Relaxed structures: P6/mmm Li3N(10-10) on R-3c Cr2O3(10-11)

5 cells of Li3N(10-10) on 3 of Cr2O3(10-11), with [1-213] along [1-10-1]; the film is strained by +2.3% and −0.8% in the plane and +0.2% along its normal. The learned potential PET-MAD placed the film on the substrate, for up to three pairs of terminations. DFT then relaxed up to 6 Å on each side of the interface, with the rest of the substrate held and the rest of the film rigid, and the same atoms of each slab alone.

The strained slab of P6/mmm Li3N(10-10) alone (120 Li and 40 N atoms), relaxed in r2SCAN+rVV10:
160
Lattice="2.4715 4.7607 0 -12.3576 4.7607 0 0 0 38.4" pbc="T T F"
Li -1.804 1.954 7.228
Li -9.713 3.858 7.228
Li -6.253 4.811 7.228
Li -2.793 5.763 7.228
Li -10.701 7.667 7.228
Li -4.029 3.385 8.236
Li -0.569 4.337 8.236
Li -11.938 5.29 8.236
Li -8.478 6.242 8.236
Li -5.018 7.194 8.236
N -3.535 1.481 8.28
N -0.075 2.433 8.28
N -7.984 4.337 8.28
N -4.524 5.289 8.28
N -8.972 8.146 8.28
Li -1.809 1.956 9.314
Li -9.718 3.861 9.314
Li -6.258 4.813 9.314
Li -2.797 5.765 9.314
Li -10.706 7.669 9.314
Li -3.539 1.48 10.348
Li -0.079 2.432 10.348
Li -7.987 4.336 10.348
Li -4.527 5.288 10.348
Li -8.976 8.145 10.348
N -1.807 1.957 11.383
Li -5.763 2.908 11.385
N -9.716 3.861 11.383
Li -2.303 3.86 11.385
N -6.256 4.814 11.383
Li 1.157 4.812 11.385
Li -10.212 5.765 11.385
N -2.796 5.766 11.383
Li -6.751 6.717 11.385
N -10.705 7.67 11.383
Li -3.541 1.479 12.406
Li -0.081 2.431 12.406
Li -7.99 4.335 12.406
Li -4.529 5.287 12.406
Li -8.978 8.144 12.406
Li -1.811 1.955 13.457
Li -9.72 3.859 13.457
Li -6.26 4.811 13.457
Li -2.8 5.764 13.457
Li -10.708 7.668 13.457
N -3.541 1.479 14.499
N -0.081 2.431 14.499
Li -4.036 3.383 14.499
N -7.99 4.335 14.499
Li -0.576 4.336 14.499
Li -11.945 5.288 14.499
N -4.529 5.287 14.499
Li -8.485 6.24 14.499
Li -5.025 7.192 14.499
N -8.978 8.144 14.499
Li -1.811 1.955 15.54
Li -9.72 3.859 15.54
Li -6.26 4.811 15.54
Li -2.799 5.763 15.54
Li -10.708 7.668 15.54
Li -3.541 1.479 16.591
Li -0.081 2.431 16.591
Li -7.99 4.335 16.591
Li -4.53 5.287 16.591
Li -8.978 8.144 16.591
N -1.811 1.955 17.633
Li -5.766 2.907 17.634
N -9.72 3.859 17.633
Li -2.306 3.859 17.634
N -6.26 4.811 17.633
Li 1.154 4.812 17.634
Li -10.215 5.764 17.634
N -2.799 5.763 17.633
Li -6.755 6.716 17.634
N -10.708 7.668 17.633
Li -3.541 1.479 18.674
Li -0.081 2.431 18.674
Li -7.99 4.335 18.674
Li -4.529 5.287 18.674
Li -8.978 8.144 18.674
Li -1.811 1.955 19.725
Li -9.72 3.859 19.725
Li -6.26 4.811 19.725
Li -2.8 5.764 19.725
Li -10.708 7.668 19.725
N -3.541 1.479 20.767
N -0.081 2.431 20.767
Li -4.036 3.383 20.768
N -7.99 4.335 20.767
Li -0.576 4.336 20.768
Li -11.945 5.288 20.768
N -4.529 5.287 20.767
Li -8.485 6.24 20.768
Li -5.025 7.192 20.768
N -8.978 8.144 20.767
Li -1.811 1.955 21.808
Li -9.72 3.859 21.808
Li -6.26 4.811 21.808
Li -2.799 5.763 21.808
Li -10.708 7.668 21.808
Li -3.541 1.479 22.86
Li -0.081 2.431 22.86
Li -7.99 4.335 22.86
Li -4.53 5.287 22.86
Li -8.978 8.144 22.86
N -1.811 1.955 23.901
Li -5.766 2.907 23.902
N -9.72 3.859 23.901
Li -2.306 3.859 23.902
N -6.26 4.811 23.901
Li 1.154 4.812 23.902
Li -10.215 5.764 23.902
N -2.799 5.763 23.901
Li -6.755 6.716 23.902
N -10.708 7.668 23.901
Li -3.541 1.479 24.942
Li -0.081 2.431 24.942
Li -7.99 4.335 24.942
Li -4.529 5.287 24.942
Li -8.978 8.144 24.942
Li -1.811 1.955 25.994
Li -9.72 3.859 25.994
Li -6.26 4.811 25.994
Li -2.8 5.764 25.994
Li -10.708 7.668 25.994
N -3.542 1.48 27.017
N -0.082 2.432 27.017
Li -4.035 3.385 27.015
N -7.991 4.336 27.017
Li -0.575 4.337 27.015
Li -11.944 5.289 27.015
N -4.531 5.288 27.017
Li -8.484 6.241 27.015
Li -5.024 7.193 27.015
N -8.98 8.145 27.017
Li -1.817 1.955 28.054
Li -9.726 3.86 28.054
Li -6.266 4.812 28.054
Li -2.805 5.764 28.054
Li -10.714 7.668 28.054
Li -3.543 1.474 29.086
Li -0.083 2.426 29.086
Li -7.992 4.331 29.086
Li -4.532 5.283 29.086
Li -8.981 8.139 29.086
N -1.812 1.952 30.12
N -9.72 3.856 30.12
N -6.26 4.808 30.12
N -2.8 5.76 30.12
N -10.709 7.664 30.12
Li -5.762 2.906 30.164
Li -2.302 3.858 30.164
Li 1.158 4.811 30.164
Li -10.211 5.763 30.164
Li -6.751 6.715 30.164
Li -3.538 1.474 31.172
Li -0.078 2.426 31.172
Li -7.987 4.331 31.172
Li -4.527 5.283 31.172
Li -8.975 8.139 31.172
